Relaxed structures: P63/mmc VP(10-10) on I-42d ZnSnSb2(100)

4 cells of VP(10-10) on 1 of ZnSnSb2(100), with [0001] along [010]; the film is strained by +1.5% and +0.5% in the plane and −0.9% along its normal. The learned potential PET-MAD placed the film on the substrate, for up to three pairs of terminations. DFT then relaxed up to 6 Å on each side of the interface, with the rest of the substrate held and the rest of the film rigid, and the same atoms of each slab alone.

The interface (40 P, 28 Sb, 14 Sn, 40 V and 14 Zn atoms), relaxed in r2SCAN+rVV10:
136
Lattice="6.2872 0 0 0 12.6159 0 0 0 48" pbc="T T F"
Sb 1.197 2.341 6.514
Sb 5.503 4.49 6.556
Sn 3.279 3.416 8.189
Zn 0.417 0.639 8.346
Sn 0.525 6.521 8.259
Zn 2.335 8.564 8.64
Sb 1.504 11.023 9.429
Sb 4.619 7.722 9.682
Sb 4.748 1.572 9.764
Sb 1.657 4.729 10.1
Zn 6.251 3.111 11.302
Sn 6.218 9.465 11.257
Sn 3.087 12.535 11.299
Zn 3.195 6.328 11.387
Sb 4.715 4.731 12.718
Sb 1.404 1.577 12.886
Sb 1.74 7.885 12.886
Sb 4.715 11.039 13.054
Zn 0 0 14.458
Sn 3.144 3.154 14.458
Sn 0 6.308 14.458
Zn 3.144 9.462 14.458
Sb 1.572 11.039 15.861
Sb 4.884 1.577 16.03
Sb 4.547 7.885 16.03
Sb 1.572 4.731 16.198
Sn 3.144 0 17.602
Zn 0 3.154 17.602
Zn 3.144 6.308 17.602
Sn 0 9.462 17.602
Sb 4.715 4.731 19.005
Sb 1.404 1.577 19.173
Sb 1.74 7.885 19.173
Sb 4.715 11.039 19.341
Zn 0 0 20.745
Sn 3.144 3.154 20.745
Sn 0 6.308 20.745
Zn 3.144 9.462 20.745
Sb 1.572 11.039 22.149
Sb 4.884 1.577 22.317
Sb 4.547 7.885 22.317
Sb 1.572 4.731 22.485
Zn 6.268 3.181 23.874
Zn 3.034 6.382 23.914
Sn 6.282 9.48 23.866
Sn 3.336 12.425 23.886
Sb 1.383 1.281 25.225
Sb 4.768 4.911 25.22
Sb 1.571 7.934 25.549
Sb 4.952 10.987 25.868
Sn 3.389 2.783 26.512
Zn 2.957 9.674 27.014
Zn 0.876 12.15 27.209
Sn 5.641 6.899 27.274
Sb 1.232 4.689 27.355
Sb 5.788 1.891 28.118
P 2.668 11.522 28.818
P 2.773 2.108 28.977
P 2.744 8.377 28.999
P 2.865 5.197 29.103
V 4.237 0.45 29.942
V 1.173 0.499 29.876
V 1.152 3.587 29.923
V 1.226 6.745 29.908
V 4.224 9.946 29.936
V 4.313 6.856 29.953
V 1.216 9.967 29.985
V 4.3 3.593 30.05
P 5.892 5.22 30.708
P 5.893 8.405 30.675
P 5.867 11.51 30.686
P 5.875 2.003 30.845
P 2.715 0.477 31.677
P 2.72 3.614 31.716
P 2.735 6.796 31.681
P 2.737 9.949 31.681
V 4.317 5.212 32.546
V 1.151 8.373 32.543
V 4.328 8.367 32.534
V 1.141 11.516 32.545
V 4.316 11.526 32.539
V 1.157 2.032 32.579
V 4.303 2.04 32.571
V 1.155 5.22 32.551
P 5.883 6.792 33.44
P 5.873 9.945 33.444
P 5.877 0.464 33.459
P 5.882 3.636 33.453
P 2.734 2.055 34.347
P 2.734 5.21 34.347
P 2.734 8.364 34.347
P 2.734 11.518 34.347
V 1.163 0.479 35.239
V 4.307 0.48 35.239
V 1.163 3.633 35.239
V 4.307 3.634 35.239
V 1.163 6.787 35.239
V 4.307 6.788 35.239
V 1.163 9.941 35.239
V 4.307 9.942 35.239
P 5.877 2.056 36.13
P 5.877 5.21 36.13
P 5.877 8.364 36.13
P 5.877 11.518 36.13
P 2.735 0.478 37.028
P 2.735 3.632 37.028
P 2.735 6.786 37.028
P 2.735 9.94 37.028
V 1.19 2.055 37.914
V 4.279 2.054 37.912
V 1.19 5.209 37.914
V 4.279 5.208 37.912
V 1.19 8.363 37.914
V 4.279 8.362 37.912
V 1.19 11.517 37.914
V 4.279 11.516 37.912
P 5.879 0.477 38.722
P 5.879 3.631 38.722
P 5.879 6.785 38.722
P 5.879 9.939 38.722
P 2.736 2.055 39.834
P 2.736 5.209 39.834
P 2.736 8.363 39.834
P 2.736 11.517 39.834
V 1.046 0.477 40.477
V 4.425 0.475 40.476
V 1.046 3.631 40.477
V 4.425 3.629 40.476
V 1.046 6.785 40.477
V 4.425 6.783 40.476
V 1.046 9.939 40.477
V 4.425 9.937 40.476
P 5.879 2.056 41.522
P 5.879 5.21 41.522
P 5.879 8.364 41.522
P 5.879 11.518 41.522

The strained slab of P63/mmc VP(10-10) alone (40 P and 40 V atoms), relaxed in r2SCAN+rVV10:
80
Lattice="6.2872 0 0 0 12.6159 0 0 0 25.6" pbc="T T F"
P 2.767 2.039 6.539
P 2.767 5.193 6.539
P 2.767 8.347 6.539
P 2.767 11.501 6.539
V 1.279 0.462 7.533
V 4.254 0.462 7.533
V 1.279 3.616 7.533
V 4.254 3.616 7.533
V 1.279 6.77 7.532
V 4.254 6.77 7.533
V 1.279 9.924 7.533
V 4.254 9.924 7.533
P 5.91 2.039 8.238
P 5.91 5.193 8.238
P 5.91 8.347 8.238
P 5.91 11.501 8.238
P 2.767 0.462 9.268
P 2.767 3.616 9.268
P 2.767 6.77 9.268
P 2.767 9.924 9.268
V 1.174 2.039 10.12
V 4.36 2.039 10.12
V 1.174 5.193 10.12
V 4.36 5.193 10.12
V 1.174 8.347 10.12
V 4.36 8.347 10.12
V 1.174 11.501 10.12
V 4.36 11.501 10.12
P 5.91 0.462 11.006
P 5.91 3.616 11.006
P 5.91 6.77 11.006
P 5.91 9.924 11.006
P 2.766 2.039 11.91
P 2.766 5.193 11.91
P 2.766 8.347 11.91
P 2.766 11.501 11.91
V 1.195 0.462 12.802
V 4.339 0.463 12.801
V 1.195 3.616 12.802
V 4.339 3.617 12.801
V 1.195 6.77 12.802
V 4.339 6.771 12.801
V 1.195 9.924 12.802
V 4.339 9.925 12.801
P 5.909 2.039 13.693
P 5.909 5.193 13.693
P 5.909 8.347 13.693
P 5.909 11.501 13.693
P 2.767 0.461 14.59
P 2.767 3.615 14.59
P 2.767 6.769 14.59
P 2.767 9.923 14.59
V 1.222 2.038 15.476
V 4.311 2.038 15.475
V 1.222 5.192 15.476
V 4.311 5.192 15.475
V 1.222 8.346 15.476
V 4.311 8.345 15.475
V 1.222 11.5 15.476
V 4.311 11.499 15.475
P 5.911 0.46 16.284
P 5.911 3.614 16.284
P 5.911 6.768 16.284
P 5.911 9.922 16.284
P 2.768 2.038 17.397
P 2.768 5.192 17.397
P 2.768 8.346 17.397
P 2.768 11.5 17.397
V 1.078 0.46 18.04
V 4.457 0.458 18.038
V 1.078 3.614 18.04
V 4.457 3.612 18.038
V 1.078 6.768 18.04
V 4.457 6.766 18.038
V 1.078 9.922 18.04
V 4.457 9.92 18.038
P 5.911 2.039 19.085
P 5.911 5.193 19.085
P 5.911 8.347 19.085
P 5.911 11.501 19.085
